Relaxed structures: I-42d CaGeN2(110) on I4/m Ga2Te5(100)

2 cells of CaGeN2(110) on 1 of Ga2Te5(100), with [001] along [001]; the film is strained by +4.3% and −2.9% in the plane and −1.7% along its normal. The learned potential PET-MAD placed the film on the substrate, for up to three pairs of terminations. DFT then relaxed up to 6 Å on each side of the interface, with the rest of the substrate held and the rest of the film rigid, and the same atoms of each slab alone.

The interface (20 Ca, 12 Ga, 20 Ge, 40 N and 30 Te atoms), relaxed in r2SCAN+rVV10:
122
Lattice="6.8613 0 0 0 8.0161 0 0 0 56" pbc="T T F"
Te 6.859 6.47 6.875
Te 3.429 1.285 6.957
Ga 1.668 7.83 8.282
Ga 5.191 7.83 8.283
Te 3.432 3.82 8.56
Te 6.86 1.382 9.669
Te 3.429 6.614 9.88
Te 0 5.334 10.831
Te 3.429 2.45 10.972
Te 0 0 12.319
Ga 1.715 4.008 12.319
Ga 5.146 4.008 12.319
Te 3.431 5.493 13.682
Te 0 2.644 13.804
Te 3.431 1.364 14.842
Te 0 6.531 14.963
Ga 1.715 0 16.327
Ga 5.146 0 16.327
Te 3.431 4.008 16.327
Te 0 1.485 17.69
Te 3.431 6.652 17.812
Te 0 5.372 18.85
Te 3.431 2.523 18.971
Te 0 0 20.335
Ga 1.715 4.008 20.335
Ga 5.146 4.008 20.335
Te 3.431 5.493 21.698
Te 0 2.644 21.82
Te 3.431 1.364 22.858
Te 0 6.531 22.979
Ga 1.715 0 24.343
Ga 5.146 0 24.343
Te 3.431 4.008 24.343
Te 6.852 1.593 25.65
Te 3.432 6.677 25.783
Te 0.104 5.333 26.515
Te 3.446 2.728 27.26
Ga 5.186 4.476 28.155
Te 0.252 0.822 28.276
Ga 1.726 4.441 28.335
Te 3.647 6.218 29.362
Te 6.731 3.563 30.123
Ca 4.54 1.103 30.502
N 6.522 5.132 31.373
N 2.583 0.637 31.533
Ca 1.657 6.292 31.829
Ge 5.169 6.205 31.877
N 5.662 7.943 32.13
Ge 1.859 2.085 32.224
N 2.154 3.887 32.244
N 4.171 5.761 33.325
N 0.682 1.796 33.559
Ca 6.786 4.104 33.605
Ca 3.6 0.203 33.717
Ge 6.677 0.183 33.721
Ge 3.27 4.169 33.709
N 3.975 2.502 34.046
N 0.589 6.51 33.992
N 5.686 0.465 35.27
N 2.431 4.596 35.308
Ca 1.761 2.197 35.632
Ge 4.987 2.187 35.582
Ca 5.117 6.136 35.601
Ge 1.558 6.219 35.575
N 5.8 3.85 35.861
N 2.337 7.889 35.879
N 4.064 1.861 37.166
N 0.633 5.869 37.166
Ge 3.28 0.183 37.465
Ca 6.802 0.183 37.465
Ca 3.371 4.191 37.465
Ge 6.711 4.191 37.465
N 0.637 2.513 37.763
N 4.068 6.521 37.763
N 2.353 0.51 39.058
N 5.784 4.518 39.058
Ge 1.564 2.187 39.357
Ca 5.087 2.186 39.356
Ca 1.656 6.194 39.356
Ge 4.994 6.195 39.357
N 2.349 3.866 39.654
N 5.779 7.874 39.654
N 0.633 1.861 40.946
N 4.064 5.869 40.946
Ca 3.371 0.183 41.245
Ge 6.711 0.183 41.245
Ge 3.28 4.191 41.245
Ca 6.802 4.191 41.245
N 4.068 2.513 41.543
N 0.637 6.521 41.543
N 5.784 0.51 42.837
N 2.353 4.518 42.837
Ca 1.656 2.186 43.135
Ge 4.994 2.187 43.136
Ge 1.564 6.195 43.136
Ca 5.087 6.194 43.135
N 5.779 3.866 43.434
N 2.349 7.874 43.434
N 4.054 1.86 44.716
N 0.623 5.868 44.716
Ge 3.286 0.182 45.025
Ca 6.852 0.165 44.977
Ca 3.422 4.173 44.977
Ge 6.716 4.19 45.025
N 0.625 2.505 45.292
N 4.056 6.513 45.292
N 2.368 0.516 46.634
N 5.799 4.524 46.634
Ca 5.156 2.126 46.935
Ge 1.555 2.188 46.873
Ca 1.725 6.134 46.935
Ge 4.985 6.196 46.873
N 2.359 3.836 47.141
N 5.79 7.844 47.141
N 0.516 1.919 48.402
N 3.947 5.927 48.402
Ge 0.111 0.135 48.497
Ge 3.541 4.143 48.497
Ca 3.131 0.085 48.998
Ca 6.562 4.093 48.998
N 4.49 2.829 49.138
N 1.059 6.837 49.138

The strained slab of I-42d CaGeN2(110) alone (20 Ca, 20 Ge and 40 N atoms), relaxed in r2SCAN+rVV10:
80
Lattice="6.8613 0 0 0 8.0161 0 0 0 30.72" pbc="T T F"
N 2.784 0.846 6.521
N 6.214 4.854 6.521
Ca 4.855 2.099 6.672
Ca 1.424 6.107 6.672
Ge 1.837 2.162 7.169
Ge 5.267 6.17 7.169
N 2.231 3.953 7.265
N 5.662 7.961 7.265
N 0.667 1.85 8.53
N 4.098 5.858 8.53
Ca 3.442 0.144 8.724
Ca 0.011 4.152 8.724
Ge 6.707 0.207 8.79
Ge 3.277 4.215 8.79
N 4.098 2.542 9.023
N 0.667 6.55 9.023
N 5.783 0.521 10.373
N 2.353 4.529 10.373
Ge 5.008 2.208 10.636
Ge 1.578 6.216 10.636
Ca 1.716 2.188 10.69
Ca 5.147 6.197 10.69
N 5.779 3.887 10.945
N 2.349 7.895 10.945
N 4.072 1.881 12.227
N 0.642 5.889 12.227
Ge 3.289 0.203 12.526
Ca 6.811 0.203 12.526
Ca 3.38 4.211 12.526
Ge 6.719 4.211 12.526
N 0.646 2.534 12.824
N 4.077 6.542 12.824
N 2.362 0.53 14.119
N 5.793 4.538 14.119
Ge 1.573 2.207 14.418
Ca 5.095 2.206 14.417
Ca 1.665 6.214 14.417
Ge 5.003 6.215 14.418
N 2.357 3.886 14.715
N 5.788 7.894 14.715
N 0.642 1.881 16.007
N 4.072 5.889 16.007
Ca 3.38 0.203 16.306
Ge 6.719 0.203 16.306
Ge 3.289 4.211 16.306
Ca 6.811 4.211 16.306
N 4.077 2.534 16.604
N 0.646 6.542 16.604
N 5.793 0.53 17.898
N 2.362 4.538 17.898
Ca 1.665 2.206 18.196
Ge 5.003 2.207 18.197
Ge 1.573 6.215 18.197
Ca 5.095 6.214 18.196
N 5.788 3.886 18.495
N 2.357 7.894 18.495
N 4.063 1.88 19.777
N 0.632 5.888 19.777
Ca 0 0.185 20.038
Ca 3.43 4.193 20.038
Ge 3.294 0.203 20.085
Ge 6.725 4.21 20.085
N 0.634 2.525 20.353
N 4.065 6.533 20.353
N 2.377 0.536 21.696
N 5.807 4.544 21.696
Ge 1.563 2.208 21.933
Ge 4.994 6.216 21.933
Ca 5.164 2.146 21.996
Ca 1.734 6.154 21.996
N 2.368 3.856 22.202
N 5.798 7.864 22.202
N 0.525 1.939 23.463
N 3.956 5.947 23.463
Ge 0.119 0.155 23.558
Ge 3.55 4.163 23.558
Ca 3.14 0.105 24.059
Ca 6.57 4.113 24.059
N 4.498 2.849 24.199
N 1.068 6.857 24.199
